Relaxed point defects in Bi2SbTe (R-3m)

Each is one defect in a periodic cell, named by the atoms that it adds and removes. Nearby atoms may have rearranged, and its site needn't be the most stable one. Unless it was free, the lattice is the bulk crystal's, which may come from another functional.

One Bi vacancy (Bi23Sb12Te12), relaxed in r2SCAN+rVV10:
47
Lattice="-11.1681 1.2896 7.4843 2.2336 1.2896 -14.9686 -4.4672 -10.3166 7.4843" pbc="T T T"
Te -0.009 -0.005 -11.254
Bi -0.033 -2.557 -9.306
Bi -2.231 1.25 -9.306
Sb -2.226 -1.285 -7.541
Bi -6.84 -3.949 -5.828
Bi 0.004 0.002 -5.762
Bi -4.507 -7.739 -5.734
Bi -2.271 -3.956 -5.668
Bi -8.956 -0.034 -5.734
Bi -4.561 0.011 -5.668
Te -6.703 -6.444 -3.769
Te -2.271 -6.414 -3.791
Te -8.932 -2.583 -3.769
Te -6.69 1.241 -3.791
Te -4.429 -2.557 -3.71
Bi -8.906 -5.142 -1.791
Bi -4.458 -5.147 -1.841
Bi -6.686 -1.287 -1.841
Bi -2.238 -1.292 -1.809
Sb -13.388 -7.729 0.025
Sb -8.948 -7.74 -0.029
Sb -4.49 -7.719 -0.009
Sb -11.177 -3.879 -0.029
Sb -6.715 -3.877 -0.018
Sb -2.274 -3.871 0.012
Sb -8.93 -0.029 -0.009
Sb -4.49 -0.034 0.012
Bi -6.634 -6.499 1.672
Bi -8.945 -2.496 1.672
Bi -11.156 -6.441 1.759
Bi -4.404 -2.542 1.859
Te -6.702 -9.042 3.749
Te -11.182 -1.283 3.749
Te -4.47 -5.183 3.756
Te -6.723 -1.28 3.756
Te -8.996 -5.194 3.864
Bi -8.964 -7.753 5.651
Bi -4.471 -7.767 5.664
Bi -11.197 -3.886 5.651
Bi -6.715 -3.877 5.683
Bi -8.962 0.011 5.664
Sb -11.218 -6.477 7.462
Sb -6.706 -6.466 7.455
Sb -8.953 -2.575 7.455
Bi -11.192 -9.041 9.238
Bi -13.426 -5.172 9.238
Te -13.425 -7.751 11.193
